Relaxed structures: P63/mmc Ti2AlC(0001) on P63/mmc Lu(0001)

4 cells of Ti2AlC(0001) on 3 of Lu(0001), with [2-1-10] along [1-100]; the film is strained by −0.7% and −0.7% in the plane and +0.4% along its normal. The learned potential PET-MAD placed the film on the substrate, for up to three pairs of terminations. DFT then relaxed up to 6 Å on each side of the interface, with the rest of the substrate held and the rest of the film rigid, and the same atoms of each slab alone.

The interface (8 Al, 8 C, 15 Lu and 16 Ti atoms), relaxed in r2SCAN+rVV10:
47
Lattice="0 6.0619 0 -5.2497 -3.0309 0 0 0 38.4" pbc="T T F"
Lu -1.753 1 6.783
Lu -3.503 4.031 6.783
Lu -0.003 4.031 6.783
Lu -1.752 -1.01 9.409
Lu -3.502 2.021 9.409
Lu -0.003 2.021 9.409
Lu -3.5 -2.021 12.123
Lu -1.75 1.01 12.123
Lu 0 4.041 12.123
Lu -5.237 -1.001 14.814
Lu -3.496 2.023 14.806
Lu -1.747 5.039 14.82
Lu -1.74 1.008 17.49
Lu -3.51 -2.011 17.567
Lu -0.002 4.059 17.565
Ti -4.8 2.882 20.338
Ti -2.146 4.409 20.348
Ti -4.793 -0.157 20.356
Ti -2.186 1.39 20.376
C -3.914 -1.661 21.49
C -1.295 -0.137 21.496
C -3.926 1.371 21.501
C -1.293 2.891 21.505
Ti -3.046 -0.146 22.654
Ti -0.414 1.371 22.653
Ti -3.047 2.892 22.654
Ti -0.419 4.406 22.656
Al -4.792 -0.138 24.936
Al -2.167 1.377 24.936
Al -4.792 2.893 24.936
Al -2.167 4.408 24.936
Ti -3.042 -0.138 27.189
Ti -0.417 1.378 27.189
Ti -3.042 2.893 27.189
Ti -0.417 4.409 27.189
C -3.916 -1.654 28.342
C -1.291 -0.138 28.342
C -3.916 1.377 28.342
C -1.291 2.893 28.342
Ti -4.791 -0.138 29.509
Ti -2.166 1.378 29.509
Ti -4.791 2.893 29.509
Ti -2.166 4.408 29.509
Al -3.034 -0.134 31.751
Al -0.409 1.382 31.751
Al -3.034 2.897 31.751
Al -0.409 4.413 31.751

The strained slab of P63/mmc Ti2AlC(0001) alone (8 Al, 8 C and 16 Ti atoms), relaxed in r2SCAN+rVV10:
32
Lattice="0 6.0619 0 -5.2497 -3.0309 0 0 0 25.6" pbc="T T F"
Ti -4.79 -0.141 7.102
Ti -2.166 1.375 7.102
Ti -4.79 2.89 7.102
Ti -2.166 4.406 7.102
C -3.914 -1.654 8.232
C -1.289 -0.138 8.232
C -3.914 1.377 8.232
C -1.289 2.893 8.232
Ti -3.038 -0.137 9.407
Ti -0.414 1.378 9.407
Ti -3.038 2.894 9.407
Ti -0.414 4.409 9.407
Al -4.789 -0.138 11.681
Al -2.164 1.377 11.681
Al -4.789 2.893 11.681
Al -2.164 4.408 11.681
Ti -3.039 -0.137 13.935
Ti -0.414 1.378 13.935
Ti -3.039 2.893 13.935
Ti -0.414 4.409 13.935
C -3.913 -1.653 15.087
C -1.288 -0.138 15.087
C -3.913 1.378 15.087
C -1.288 2.893 15.087
Ti -4.788 -0.138 16.254
Ti -2.163 1.378 16.254
Ti -4.788 2.894 16.254
Ti -2.163 4.409 16.254
Al -3.031 -0.133 18.496
Al -0.406 1.382 18.496
Al -3.031 2.898 18.496
Al -0.406 4.413 18.496

The interface (8 Al, 8 C, 15 Lu and 16 Ti atoms), relaxed in r2SCAN+rVV10:
47
Lattice="0 6.0619 0 -5.2497 -3.0309 0 0 0 38.4" pbc="T T F"
Lu -1.753 1 6.866
Lu -3.503 4.031 6.866
Lu -0.003 4.031 6.866
Lu -1.752 -1.01 9.491
Lu -3.502 2.021 9.491
Lu -0.003 2.021 9.491
Lu -3.5 -2.021 12.205
Lu -1.75 1.01 12.205
Lu 0 4.041 12.205
Lu -5.24 -1.01 14.904
Lu -3.488 2.024 14.866
Lu -1.739 5.055 14.906
Lu -5.157 1.075 17.642
Lu -1.837 1.072 17.646
Lu -3.498 3.953 17.642
Al -3.491 2.045 20.129
Al -3.49 -0.672 20.166
Al -0.568 0.406 20.171
Al -1.121 3.375 20.17
Ti -4.317 -2.492 22.447
Ti -4.386 0.543 22.447
Ti -1.732 1.999 22.447
Ti -1.726 -0.993 22.456
C -5.228 -0.993 23.599
C -2.615 0.514 23.603
C -5.228 2.052 23.604
C -2.59 3.547 23.604
Ti -3.478 -0.994 24.755
Ti -0.853 0.525 24.756
Ti -3.477 2.039 24.758
Ti -0.851 3.554 24.755
Al -4.353 -2.507 27.036
Al -1.728 -0.992 27.036
Al -4.353 0.524 27.036
Al -1.728 2.039 27.036
Ti -3.477 -0.995 29.299
Ti -0.852 0.52 29.299
Ti -3.477 2.036 29.299
Ti -0.852 3.551 29.299
C -5.227 -0.997 30.451
C -2.602 0.519 30.451
C -5.227 2.034 30.451
C -2.602 3.55 30.451
Ti -4.353 -2.512 31.615
Ti -1.728 -0.997 31.615
Ti -4.353 0.519 31.615
Ti -1.728 2.034 31.615

The strained slab of P63/mmc Ti2AlC(0001) alone (8 Al, 8 C and 16 Ti atoms), relaxed in r2SCAN+rVV10:
32
Lattice="0 6.0619 0 -5.2497 -3.0309 0 0 0 25.6" pbc="T T F"
Al -3.477 -0.983 7.093
Al -0.851 0.532 7.093
Al -3.476 2.048 7.094
Al -0.852 3.563 7.093
Ti -4.355 -2.503 9.328
Ti -1.73 -0.988 9.328
Ti -4.355 0.528 9.328
Ti -1.73 2.043 9.328
C -5.229 -0.987 10.494
C -2.605 0.529 10.494
C -5.229 2.044 10.494
C -2.604 3.56 10.494
Ti -3.479 -0.986 11.637
Ti -0.854 0.529 11.637
Ti -3.479 2.045 11.637
Ti -0.854 3.56 11.637
Al -4.355 -2.499 13.918
Al -1.731 -0.984 13.918
Al -4.355 0.532 13.918
Al -1.731 2.047 13.918
Ti -3.48 -0.988 16.181
Ti -0.855 0.528 16.181
Ti -3.48 2.043 16.181
Ti -0.855 3.559 16.181
C -5.23 -0.989 17.334
C -2.605 0.527 17.334
C -5.23 2.042 17.334
C -2.605 3.558 17.334
Ti -4.355 -2.505 18.497
Ti -1.73 -0.989 18.497
Ti -4.355 0.526 18.497
Ti -1.73 2.042 18.497
